Relaxed structures from a DFT study of the intrinsic stacking fault on (111) in a random zinc-blende In0.75Ga0.25P alloy

They can include metastable forms and reference structures, such as a clean host or a free molecule. Learned potentials proposed many of the starting structures, and made any amorphous part.

The alloy (18 Ga, 54 In and 72 P atoms), relaxed in r2SCAN:
144
Lattice="12.2838 -7.0921 0 0 14.1842 0 2.0473 1.182 20.0782" pbc="T T T"
In 8.248 -2.387 0.394
In 1.983 1.178 0.414
In 6.185 1.203 0.449
In 10.237 1.159 0.446
Ga 12.235 4.738 0.423
In 4.062 4.75 0.439
In 8.268 4.777 0.444
Ga 10.262 8.219 0.43
In 1.965 8.296 0.367
In 6.197 8.317 0.359
In 4.05 11.804 0.353
Ga 12.226 -2.391 0.474
P 12.171 4.741 2.833
P 10.223 8.091 2.832
P 8.308 -2.314 2.942
P 12.135 -2.29 2.87
P 2.062 1.208 2.94
P 1.992 8.322 2.899
P 6.165 8.28 2.911
P 4.123 11.832 2.893
P 10.122 1.122 2.997
P 6.303 1.285 2.999
P 8.323 4.629 2.998
P 4.093 4.771 2.972
In 12.217 -4.724 3.712
Ga 10.208 -1.136 3.739
Ga 10.238 5.846 3.714
In 8.253 9.451 3.741
In 2.002 12.98 3.71
In 6.201 -1.147 3.76
In 4.145 2.379 3.794
Ga 8.267 2.365 3.824
In 12.2 2.363 3.804
In 1.973 5.943 3.77
In 6.235 5.881 3.788
In 4.078 9.455 3.794
P 10.217 -1.032 6.145
P 10.175 5.818 6.144
P 8.347 2.401 6.244
P 12.256 -4.688 6.269
P 6.125 -1.189 6.293
P 4.116 2.362 6.331
P 6.298 5.812 6.335
P 2.046 6.034 6.33
P 8.185 9.498 6.283
P 2.012 12.959 6.251
P 12.277 2.237 6.367
P 3.966 9.384 6.351
Ga 8.271 4.667 7.037
In 12.223 -2.273 7.118
In 2.026 1.154 7.128
In 6.236 1.203 7.132
Ga 10.262 1.17 7.069
In 12.25 4.672 7.135
In 4.113 4.763 7.136
In 6.135 8.242 7.11
In 10.213 8.207 7.084
Ga 2.002 8.271 7.122
In 8.233 -2.289 7.153
In 4.07 11.81 7.196
P 8.243 4.653 9.448
P 10.261 1.049 9.493
P 2.061 8.3 9.508
P 10.201 8.238 9.631
P 6.148 8.303 9.641
P 12.106 -2.303 9.673
P 8.191 -2.206 9.726
P 2.018 1.061 9.682
P 6.177 1.078 9.684
P 4.058 4.707 9.677
P 12.432 4.76 9.686
P 4.14 11.99 9.758
In 6.199 5.881 10.418
In 4.086 9.53 10.449
In 12.252 -4.728 10.464
Ga 6.184 -1.14 10.499
Ga 10.193 -1.129 10.487
In 4.094 2.295 10.477
In 8.26 2.297 10.465
In 12.269 2.326 10.456
In 10.263 5.845 10.466
In 1.967 5.942 10.456
In 8.192 9.534 10.481
Ga 2.086 13.009 10.488
P 6.291 -1.082 12.884
P 10.237 -1.054 12.908
P 2.045 12.992 12.864
P 12.232 -4.728 12.995
P 8.322 2.283 13.044
P 12.185 2.283 13.037
P 4.097 2.375 13.009
P 10.222 5.699 13.006
P 6.173 5.893 12.964
P 1.886 6.003 13
P 4.101 9.486 12.981
P 8.188 9.469 13.015
Ga 8.254 -0.006 13.748
In 4.126 -0.038 13.793
Ga 12.205 0.014 13.779
In 6.212 3.511 13.824
Ga 10.252 3.454 13.812
In 2.013 3.581 13.817
In 12.244 7.047 13.797
In 4.067 7.082 13.778
In 2.002 10.624 13.811
In 10.214 -3.454 13.853
In 8.243 7.072 13.857
In 6.147 10.734 13.853
P 8.192 -0.164 16.152
P 12.28 -0.052 16.163
P 10.268 3.529 16.186
P 2.032 3.515 16.35
P 4.135 7.11 16.308
P 12.141 7.168 16.344
P 10.104 -3.577 16.418
P 4.058 -0.124 16.35
P 6.154 3.535 16.361
P 8.309 7.194 16.4
P 2.158 10.709 16.361
P 6.107 10.813 16.422
In 10.211 1.132 17.028
Ga 8.161 -2.361 17.12
In 6.172 1.1 17.11
In 8.244 4.756 17.142
In 2.028 8.265 17.125
In 6.176 8.366 17.146
In 12.242 -2.399 17.209
In 2.002 1.127 17.203
In 4.074 4.744 17.212
In 12.299 4.755 17.152
Ga 10.24 8.336 17.185
Ga 4.079 11.852 17.195
P 8.198 -2.312 19.504
P 10.247 1.171 19.574
P 10.367 8.353 19.586
P 3.934 11.898 19.59
P 14.281 1.01 19.681
P 6.142 1.216 19.655
P 12.389 4.748 19.696
P 8.224 4.776 19.68
P 6.136 8.322 19.67
P 12.403 -2.481 19.775
P 3.956 4.796 19.759
P 14.221 8.188 19.757

The alloy (18 Ga, 54 In and 72 P atoms), relaxed in r2SCAN:
144
Lattice="12.2838 -7.0921 0 0 14.1842 0 -2.0473 1.182 20.0802" pbc="T T T"
In 6.202 8.309 0.349
In 4.05 11.812 0.345
In 8.24 -2.387 0.414
In 1.989 1.183 0.427
In 6.173 1.204 0.417
In 4.065 4.736 0.405
Ga 12.239 4.741 0.407
Ga 10.259 8.226 0.415
In 1.965 8.289 0.401
Ga 12.221 -2.391 0.479
In 10.226 1.156 0.453
In 8.262 4.773 0.469
P 10.223 8.1 2.81
P -0.103 11.842 2.807
P 4.128 -2.335 2.883
P 4.105 4.74 2.929
P -0.148 4.795 2.876
P 1.993 8.304 2.946
P 6.177 8.266 2.899
P 8.299 -2.315 2.971
P 10.108 1.112 3.004
P 2.085 1.215 2.959
P 6.285 1.285 2.958
P 8.312 4.622 3.033
In -0.061 2.355 3.708
Ga 10.25 5.859 3.674
In 2.003 12.982 3.716
In 8.254 -4.745 3.753
In 6.193 -1.119 3.77
Ga 10.214 -1.144 3.762
Ga 8.23 2.331 3.825
In 4.169 2.383 3.841
In 2.005 5.891 3.766
In 6.2 5.873 3.798
In -0.106 9.473 3.783
In 4.105 9.469 3.756
P 10.229 5.89 6.078
P 10.257 -1.063 6.176
P 8.191 2.23 6.245
P 8.188 -4.697 6.299
P 6.116 -1.021 6.311
P 0.011 2.366 6.262
P 2.188 5.803 6.319
P 6.067 5.816 6.349
P -0.131 9.405 6.338
P 4.084 9.501 6.299
P 2.029 12.986 6.26
P 4.254 2.405 6.4
Ga 10.189 1.168 7.042
In 8.183 -2.268 7.109
In 2.108 1.189 7.127
Ga 6.198 1.197 7.13
Ga 4.139 4.672 7.133
In 8.226 4.657 7.08
In -0.001 4.76 7.102
In 2.027 8.236 7.097
In 6.122 8.241 7.132
In 10.241 8.223 7.107
In 4.105 -2.298 7.197
In -0.042 11.837 7.161
P 10.242 1.192 9.446
P 6.187 1.074 9.536
P 4.119 4.667 9.52
P -0.052 4.703 9.648
P 8.366 4.754 9.647
P 2.047 8.304 9.632
P 8.032 -2.302 9.668
P 2.067 1.072 9.683
P 10.211 8.136 9.664
P 6.106 8.26 9.67
P 0.036 11.991 9.732
P 4.086 -2.202 9.757
In 6.189 5.845 10.447
In 2.067 5.893 10.438
In -0.027 9.525 10.412
Ga 2.072 -1.14 10.506
Ga 6.112 -1.127 10.484
In 10.16 -1.143 10.456
In -0.011 2.295 10.472
In 4.151 2.292 10.476
In 8.207 2.334 10.464
Ga 10.28 5.91 10.489
In 4.082 9.538 10.502
In 8.175 9.461 10.464
P 2.186 -1.081 12.889
P 6.146 -1.056 12.907
P 10.234 5.9 12.863
P 10.079 -1.082 12.999
P 8.101 2.287 13.04
P -0.003 2.379 13.005
P 6.137 5.697 12.993
P 2.062 5.898 12.979
P -0.003 9.49 12.955
P 4.086 9.469 13.031
P 8.143 9.458 12.996
P 4.224 2.279 13.052
Ga 4.159 -0.011 13.748
In 10.201 -3.504 13.819
Ga 8.113 0.017 13.779
In 2.113 3.511 13.823
Ga 6.162 3.453 13.805
In 10.197 3.536 13.82
In 8.151 7.048 13.799
In -0.034 7.097 13.789
In 4.152 7.066 13.848
In 0.026 14.15 13.795
In 6.121 -3.456 13.853
In 2.04 10.732 13.853
P 4.1 -0.167 16.151
P 8.192 -0.049 16.163
P 6.181 3.525 16.179
P 10.22 -3.573 16.349
P 0.041 7.115 16.318
P 8.053 7.167 16.346
P 2.061 3.537 16.359
P 10.35 3.618 16.37
P 4.217 7.195 16.393
P 6.013 10.605 16.419
P 2.013 10.812 16.423
P -0.038 14.056 16.351
In 6.12 1.128 17.026
In 2.075 1.1 17.098
In 10.218 1.176 17.14
In 4.158 4.756 17.127
Ga 4.069 11.82 17.121
In 8.146 -2.394 17.212
In -0.022 4.743 17.209
In 8.203 4.755 17.159
In 10.196 8.224 17.205
Ga 6.148 8.33 17.183
In 2.084 8.367 17.15
Ga -0.013 11.848 17.204
P 4.101 -2.315 19.507
P 2.037 1.217 19.638
P 6.148 1.165 19.573
P 6.275 8.343 19.584
P -0.159 11.889 19.598
P 10.183 1.013 19.697
P 8.288 4.748 19.707
P 4.138 4.776 19.661
P 2.036 8.321 19.676
P 8.3 -2.472 19.777
P -0.148 4.794 19.755
P 10.131 8.196 19.758

The alloy (18 Ga, 54 In and 72 P atoms), relaxed in r2SCAN:
144
Lattice="12.2838 -7.0921 0 0 14.1842 0 0 -2.364 20.08" pbc="T T T"
In 6.205 8.314 0.32
Ga 10.259 -5.957 0.423
In 4.055 -2.37 0.371
In 8.241 -2.386 0.388
In 1.976 1.178 0.433
In 6.172 1.186 0.417
In 4.058 4.738 0.445
Ga 12.239 4.743 0.412
In 1.972 8.282 0.367
Ga 12.218 -2.395 0.459
In 10.228 1.137 0.48
In 8.268 4.77 0.47
P 10.222 -6.074 2.825
P 12.127 -2.301 2.849
P 12.179 4.761 2.812
P 4.14 -2.329 2.917
P 8.299 -2.315 2.937
P 2.003 8.298 2.902
P 6.182 8.286 2.862
P 10.108 1.08 3.04
P 2.058 1.21 2.964
P 6.284 1.252 2.958
P 8.318 4.627 3.033
P 4.086 4.753 2.981
In 8.244 -4.725 3.738
In 12.214 -4.711 3.731
In 2.004 -1.204 3.741
In 12.198 2.374 3.729
Ga 10.25 5.873 3.697
In 4.104 9.452 3.739
Ga 10.21 -1.202 3.786
In 6.227 -1.144 3.828
Ga 8.218 2.329 3.806
In 4.163 2.357 3.808
In 1.953 5.911 3.776
In 6.213 5.908 3.768
P 10.244 5.956 6.111
P 10.238 -1.321 6.221
P 8.111 2.273 6.208
P 8.176 -4.573 6.283
P 2.063 -1.192 6.289
P 4.25 2.262 6.35
P 12.253 2.351 6.263
P 0.003 2.492 6.296
P 1.907 5.845 6.336
P 6.133 5.968 6.307
P 4.085 9.449 6.278
P 6.302 -1.143 6.39
In 8.202 4.696 7.042
In 10.209 -5.85 7.107
Ga 8.253 -2.355 7.109
Ga 12.225 -2.36 7.084
Ga 6.21 1.134 7.107
In 10.215 1.098 7.091
In 2.058 1.208 7.115
In 4.077 4.698 7.104
In 12.253 4.728 7.122
In 4.164 -2.355 7.153
In 2.025 8.273 7.183
In 6.168 8.352 7.198
P 8.238 -2.479 9.522
P 6.188 1.125 9.499
P 0.002 4.757 9.478
P 8.172 4.711 9.6
P 4.096 4.762 9.638
P 10.072 -5.866 9.665
P 4.119 -2.47 9.703
P 2.007 1.158 9.66
P 10.389 1.203 9.653
P 12.248 4.616 9.675
P 2.093 8.445 9.749
P 6.138 8.437 9.757
In 12.204 -4.692 10.44
In 4.132 2.346 10.43
In 8.235 2.316 10.449
In 2.027 5.984 10.435
Ga 8.16 -4.676 10.481
In 2.038 -1.246 10.484
In 6.212 -1.247 10.47
In 10.239 -1.21 10.481
In 10.207 5.91 10.486
In 6.151 5.983 10.474
Ga 0.035 9.461 10.466
Ga 4.127 9.498 10.517
P 12.28 2.355 12.848
P 8.194 -4.601 12.904
P 4.239 9.556 12.896
P 12.123 -4.631 12.987
P 6.275 -1.262 13.048
P 2.047 -1.169 13.015
P 8.182 2.158 12.994
P 4.116 2.35 12.974
P 2.048 5.94 12.972
P 6.142 5.917 13.01
P 10.184 5.907 13.012
P 10.145 -1.257 13.052
Ga 6.209 -3.552 13.747
In 12.249 -7.049 13.817
Ga 10.161 -3.531 13.776
Ga 8.206 -0.085 13.81
In 4.164 -0.034 13.827
In 12.245 -0.004 13.82
In 2.012 3.541 13.783
In 10.202 3.494 13.805
In 4.098 7.181 13.848
In 2.071 10.599 13.792
In 6.199 3.522 13.852
In 8.162 7.185 13.853
P 6.146 -3.706 16.15
P 10.237 -3.595 16.158
P 8.223 -0.01 16.186
P 12.269 -7.115 16.348
P 2.084 3.567 16.313
P 2.006 10.512 16.349
P 4.11 -0.008 16.364
P 6.266 3.648 16.396
P 10.101 3.616 16.35
P 8.055 7.061 16.418
P 0.113 7.17 16.372
P 4.061 7.265 16.419
In 8.168 -2.411 17.019
In 4.118 -2.446 17.101
In 12.261 -2.367 17.13
In 6.199 1.213 17.149
In 4.13 4.816 17.142
Ga 6.111 8.281 17.116
In 10.191 -5.942 17.203
In 2.027 1.198 17.215
In 10.251 1.205 17.173
In 12.241 4.681 17.202
Ga 8.198 4.785 17.181
Ga 2.038 8.306 17.205
P 6.143 8.33 19.498
P 8.201 -2.378 19.564
P 4.076 -2.333 19.644
P 8.328 4.793 19.581
P 1.895 8.347 19.602
P 12.228 -2.536 19.686
P 6.178 1.226 19.688
P 10.34 1.186 19.723
P 4.091 4.762 19.666
P 10.346 -6.025 19.765
P 1.904 1.244 19.761
P 12.172 4.647 19.755

The alloy (18 Ga, 54 In and 72 P atoms), relaxed in r2SCAN:
144
Lattice="12.2838 -7.0921 0 0 14.1842 0 -2.0473 1.182 20.0796" pbc="T T T"
In 6.204 8.304 0.344
In 8.25 -2.389 0.414
In 1.984 1.181 0.413
In 6.173 1.2 0.415
In 4.053 4.748 0.438
Ga 10.261 8.221 0.408
In 1.969 8.293 0.375
Ga -0.04 11.831 0.411
In 4.056 11.811 0.35
Ga 12.209 -2.39 0.484
In 10.223 1.157 0.479
In 8.265 4.77 0.463
P 10.221 8.099 2.802
P -0.098 11.84 2.814
P 4.132 -2.335 2.892
P 2.066 1.216 2.94
P -0.176 4.799 2.882
P 1.997 8.32 2.91
P 6.176 8.257 2.894
P 8.312 -2.32 2.97
P 10.097 1.124 3.036
P 6.275 1.281 2.956
P 8.317 4.628 3.026
P 4.072 4.771 2.971
In 8.249 -4.751 3.74
In -0.07 2.358 3.704
Ga 10.255 5.863 3.671
In 4.107 9.46 3.748
In 2.007 12.992 3.711
In 6.211 -1.131 3.759
Ga 10.2 -1.131 3.798
In 4.148 2.383 3.799
Ga 8.207 2.351 3.826
In 1.945 5.93 3.764
In 6.212 5.867 3.796
In -0.089 9.466 3.78
P 10.283 5.871 6.065
P 2.095 -1.181 6.247
P 10.207 -1.029 6.223
P 8.082 2.302 6.234
P 6.275 -1.11 6.293
P -0.004 2.358 6.252
P 4.19 2.422 6.337
P 6.145 5.752 6.34
P 1.882 5.988 6.314
P -0.022 9.363 6.327
P 8.215 9.424 6.278
P 4.134 9.453 6.285
In 6.187 -3.499 7.14
In 10.245 -3.459 7.081
Ga 8.19 0.043 7.065
Ga 6.166 3.484 7.079
In 10.173 3.526 7.077
In 2.054 3.574 7.116
In 8.243 7.011 7.097
Ga -0.08 7.112 7.078
In 4.074 7.052 7.117
In 2.047 10.63 7.136
In 0.002 14.142 7.126
In 4.16 0.007 7.165
P 8.051 -0.03 9.49
P 6.136 3.502 9.467
P -0.041 7.133 9.478
P 10.272 -3.534 9.62
P 10.189 3.671 9.641
P 6.171 -3.402 9.69
P 4.09 -0.139 9.72
P 2.075 3.507 9.658
P 8.354 7.029 9.658
P 4.142 7.132 9.656
P 2.056 10.782 9.679
P 0.033 14.026 9.703
In 10.166 -1.131 10.419
In 6.21 5.849 10.435
In 2.029 5.933 10.432
In -0.015 9.518 10.416
In 8.207 -4.726 10.459
Ga 2.076 -1.18 10.493
Ga 6.136 -1.151 10.467
In 0.01 2.286 10.47
In 4.146 2.293 10.505
In 8.16 2.343 10.464
Ga 10.287 5.895 10.476
In 4.106 9.537 10.496
P 2.2 -1.085 12.885
P 6.162 -1.065 12.904
P 10.246 5.892 12.86
P 10.072 -1.085 12.976
P 8.088 2.288 13.046
P 0 2.37 13.008
P 6.142 5.691 12.99
P 2.033 5.915 12.981
P 8.146 9.44 12.997
P 0.012 9.486 12.964
P 4.096 9.468 13.03
P 4.223 2.282 13.08
Ga 4.171 -0.016 13.748
In 10.202 -3.507 13.807
Ga 8.116 0.015 13.776
In 2.104 3.522 13.822
Ga 6.159 3.457 13.825
In 10.199 3.527 13.812
In 8.159 7.032 13.802
In -0.057 7.099 13.807
In 4.147 7.06 13.834
In 0.035 14.141 13.794
In 6.131 -3.462 13.854
In 2.051 10.73 13.857
P 4.104 -0.17 16.152
P 8.193 -0.048 16.161
P 6.175 3.53 16.197
P 10.221 -3.571 16.341
P 0.027 7.118 16.331
P 8.053 7.162 16.346
P -0.035 14.057 16.348
P 2.055 3.543 16.361
P 10.35 3.618 16.365
P 4.215 7.191 16.382
P 6.014 10.603 16.419
P 2.017 10.812 16.425
In 6.122 1.128 17.03
In 2.078 1.102 17.093
In 4.148 4.761 17.143
In 2.085 8.363 17.141
Ga 4.073 11.82 17.126
In 8.147 -2.395 17.205
In 10.208 1.182 17.15
In -0.027 4.746 17.219
In 8.207 4.752 17.166
In 10.196 8.224 17.196
Ga 6.147 8.326 17.176
Ga -0.011 11.85 17.198
P 4.108 -2.316 19.512
P 2.039 1.214 19.634
P 6.154 1.165 19.578
P 6.276 8.338 19.576
P -0.153 11.894 19.591
P 10.176 1.016 19.706
P 8.294 4.742 19.713
P 4.126 4.781 19.68
P 10.131 8.19 19.749
P 2.041 8.317 19.666
P 8.302 -2.479 19.768
P -0.152 4.799 19.765

The alloy (18 Ga, 54 In and 72 P atoms), relaxed in r2SCAN:
144
Lattice="12.2838 -7.0921 0 0 14.1842 0 0 -2.364 20.0807" pbc="T T T"
In 4.056 -2.366 0.35
In 6.204 8.304 0.331
Ga 10.263 -5.964 0.405
In 8.25 -2.38 0.405
In 1.982 1.18 0.434
In 6.167 1.2 0.43
Ga 12.243 4.742 0.418
In 4.051 4.753 0.443
In 1.969 8.295 0.359
Ga 12.212 -2.385 0.471
In 10.221 1.158 0.477
In 8.261 4.773 0.467
P 10.228 -6.091 2.798
P 12.183 4.751 2.824
P 4.138 -2.331 2.891
P 12.119 -2.286 2.866
P 2.005 8.317 2.891
P 6.179 8.253 2.878
P 8.32 -2.311 2.959
P 10.098 1.122 3.035
P 2.066 1.205 2.968
P 6.273 1.27 2.975
P 8.309 4.628 3.029
P 4.071 4.775 2.977
In 8.253 -4.745 3.698
In 12.209 -4.719 3.694
In 2.011 -1.212 3.74
Ga 10.245 5.858 3.688
In 4.112 9.461 3.723
In 6.219 -1.146 3.784
Ga 10.217 -1.136 3.791
In 4.15 2.39 3.809
Ga 8.207 2.353 3.828
In 12.204 2.367 3.757
In 1.947 5.94 3.772
In 6.208 5.873 3.805
P 10.258 5.869 6.089
P 8.217 -4.746 6.226
P 12.262 -4.692 6.238
P 10.231 -1.04 6.216
P 8.09 2.309 6.235
P 2.098 -1.218 6.283
P 6.294 -1.141 6.324
P 12.281 2.26 6.297
P 4.196 2.447 6.35
P 1.883 6.01 6.325
P 4.14 9.459 6.254
P 6.139 5.774 6.352
Ga 8.227 0.037 7.031
In 10.209 -3.46 7.11
In 0 -0.008 7.053
In 4.173 0.017 7.13
Ga 12.203 0.035 7.1
Ga 6.182 3.509 7.095
In 10.208 3.499 7.072
In 2.043 3.594 7.112
In 4.069 7.084 7.132
In 8.222 7.062 7.101
In 6.196 -3.552 7.162
In 2.057 10.571 7.177
P 8.185 -0.025 9.432
P 12.23 0.11 9.52
P 6.203 3.577 9.489
P 0.021 -0.009 9.6
P 10.371 3.505 9.635
P 6.14 -3.687 9.721
P 10.076 -3.573 9.662
P 4.125 -0.046 9.669
P 2.017 3.585 9.653
P 4.101 7.234 9.678
P 8.227 7.231 9.662
P 2.088 10.478 9.737
In 8.236 2.317 10.408
In 4.136 2.385 10.432
In 2.015 6.007 10.436
In 6.163 5.96 10.436
Ga 0.03 9.424 10.412
Ga 8.156 -4.718 10.512
In 12.208 -4.716 10.472
In 2.049 -1.257 10.476
In 6.207 -1.251 10.495
In 10.208 -1.159 10.474
In 10.244 5.913 10.479
Ga 4.132 9.453 10.504
P 12.281 2.334 12.814
P 8.193 -4.629 12.934
P 4.25 9.549 12.892
P 12.12 -4.65 13.019
P 2.047 -1.174 13.014
P 8.179 2.148 12.967
P 4.108 2.368 12.981
P 6.142 5.902 12.985
P 10.194 5.892 13.011
P 2.046 5.958 12.98
P 6.277 -1.269 13.074
P 10.136 -1.246 13.054
In 12.25 -7.067 13.838
Ga 6.212 -3.563 13.762
Ga 10.156 -3.532 13.776
Ga 8.203 -0.082 13.823
In 4.161 -0.027 13.819
In 12.238 -0.005 13.831
In 6.205 3.516 13.848
In 10.205 3.475 13.784
In 2.004 3.553 13.788
In 4.109 7.176 13.848
In 2.069 10.585 13.771
In 8.163 7.154 13.858
P 6.145 -3.712 16.163
P 10.231 -3.591 16.162
P 8.22 -0.008 16.196
P 2.078 3.569 16.318
P 10.102 3.611 16.334
P 2.007 10.507 16.331
P 12.268 -7.124 16.364
P 4.102 -0.004 16.359
P 6.266 3.643 16.39
P 8.055 7.05 16.421
P 0.11 7.169 16.377
P 4.068 7.263 16.42
In 8.164 -2.41 17.031
In 4.114 -2.443 17.093
In 12.256 -2.367 17.139
In 4.131 4.814 17.136
Ga 6.117 8.274 17.128
In 10.188 -5.941 17.202
In 2.023 1.2 17.222
In 6.192 1.212 17.151
In 10.25 1.209 17.174
In 12.243 4.667 17.2
Ga 8.199 4.776 17.177
Ga 2.039 8.306 17.195
P 6.154 8.326 19.512
P 8.195 -2.371 19.577
P 4.079 -2.324 19.636
P 8.326 4.792 19.574
P 1.895 8.355 19.591
P 12.221 -2.526 19.695
P 6.169 1.235 19.689
P 10.339 1.201 19.721
P 4.087 4.771 19.659
P 10.347 -6.022 19.766
P 1.898 1.251 19.77
P 12.181 4.644 19.753

The alloy (18 Ga, 54 In and 72 P atoms), relaxed in r2SCAN:
144
Lattice="12.2838 -7.0921 0 0 14.1842 0 2.0473 1.182 20.0776" pbc="T T T"
In 8.248 -2.389 0.409
In 1.982 1.182 0.428
In 6.166 1.2 0.417
In 4.047 4.749 0.444
Ga 12.243 4.738 0.413
Ga 10.26 8.219 0.408
In 1.966 8.295 0.362
In 6.201 8.304 0.353
In 4.057 11.811 0.357
Ga 12.208 -2.389 0.474
In 10.22 1.157 0.472
In 8.262 4.771 0.472
P 12.189 4.744 2.819
P 10.225 8.096 2.801
P 12.11 -2.291 2.87
P 2.007 8.32 2.895
P 6.182 8.256 2.904
P 4.144 11.849 2.899
P 8.312 -2.316 2.962
P 10.099 1.124 3.029
P 2.066 1.215 2.958
P 6.271 1.28 2.958
P 8.317 4.624 3.036
P 4.067 4.768 2.978
In 12.208 -4.727 3.703
Ga 10.257 5.86 3.68
In 8.259 9.44 3.735
In 2.014 12.983 3.714
In 6.22 -1.126 3.775
Ga 10.203 -1.133 3.778
Ga 8.203 2.341 3.827
In 4.151 2.383 3.818
In 12.204 2.362 3.768
In 1.94 5.937 3.763
In 6.208 5.862 3.801
In 4.109 9.459 3.752
P 10.283 5.868 6.076
P 10.208 -1.036 6.197
P 8.077 2.28 6.236
P 2.103 12.985 6.25
P 12.262 -4.715 6.251
P 6.291 -1.105 6.313
P 12.273 2.244 6.314
P 6.135 5.746 6.346
P 1.865 5.998 6.313
P 4.127 9.45 6.29
P 8.23 9.44 6.272
P 4.194 2.42 6.359
In 10.182 3.495 7.029
In 10.24 -3.431 7.117
Ga 8.227 0.022 7.09
Ga 12.175 0.004 7.093
Ga 6.18 3.48 7.101
In 2.045 3.584 7.098
In 4.059 7.048 7.121
In 8.229 7.027 7.069
In 12.303 7.065 7.094
In 6.189 10.679 7.126
In 4.163 -0.004 7.176
In 2.033 10.613 7.155
P 8.195 -0.12 9.534
P 12.114 -0.038 9.508
P 6.184 3.496 9.497
P 2.074 3.542 9.634
P 10.205 3.534 9.574
P 8.258 7.132 9.618
P 10.26 -3.385 9.671
P 4.134 -0.157 9.734
P 12.423 7.034 9.657
P 4.069 7.127 9.66
P 2.007 10.745 9.702
P 6.154 10.783 9.67
Ga 6.207 -1.164 10.439
Ga 10.195 -1.136 10.441
In 4.135 2.304 10.437
In 1.947 5.942 10.444
In 6.174 5.888 10.418
In 12.283 -4.724 10.463
In 8.205 2.271 10.472
In 12.239 2.337 10.482
In 10.296 5.881 10.495
In 4.101 9.538 10.485
In 8.206 9.535 10.474
Ga 2.087 12.992 10.476
P 6.317 -1.077 12.845
P 10.236 -1.059 12.885
P 2.054 12.995 12.862
P 12.236 -4.738 13
P 4.11 2.387 12.981
P 10.241 5.703 13.031
P 6.152 5.895 12.971
P 1.871 6.005 12.995
P 4.117 9.5 13.017
P 8.193 9.462 13.012
P 8.304 2.272 13.055
P 12.183 2.286 13.061
In 10.217 -3.455 13.846
In 4.147 -0.033 13.76
Ga 8.261 -0.013 13.75
Ga 12.195 0.011 13.78
Ga 10.243 3.45 13.815
In 6.207 3.516 13.839
In 2.019 3.58 13.803
In 12.261 7.046 13.821
In 4.052 7.086 13.786
In 8.24 7.065 13.849
In 2.005 10.632 13.823
In 6.168 10.749 13.855
P 8.197 -0.169 16.153
P 12.278 -0.052 16.162
P 10.261 3.528 16.192
P 4.064 -0.125 16.322
P 2.037 3.515 16.338
P 4.127 7.112 16.317
P 10.107 -3.58 16.413
P 6.152 3.539 16.372
P 8.308 7.194 16.392
P 12.151 7.167 16.361
P 2.157 10.715 16.373
P 6.118 10.819 16.423
In 10.212 1.13 17.032
Ga 8.169 -2.363 17.129
In 6.17 1.097 17.096
In 8.243 4.762 17.149
In 2.02 8.27 17.134
In 6.175 8.367 17.139
In 12.243 -2.401 17.199
In 2.017 1.129 17.198
In 4.068 4.745 17.219
In 12.293 4.751 17.166
Ga 10.24 8.331 17.18
Ga 4.086 11.857 17.19
P 8.2 -2.318 19.513
P 6.125 1.213 19.638
P 10.241 1.166 19.577
P 10.366 8.339 19.58
P 3.942 11.9 19.586
P 14.267 1.015 19.692
P 12.383 4.745 19.713
P 8.216 4.783 19.686
P 6.133 8.317 19.664
P 12.394 -2.481 19.762
P 3.941 4.796 19.764
P 14.227 8.189 19.752
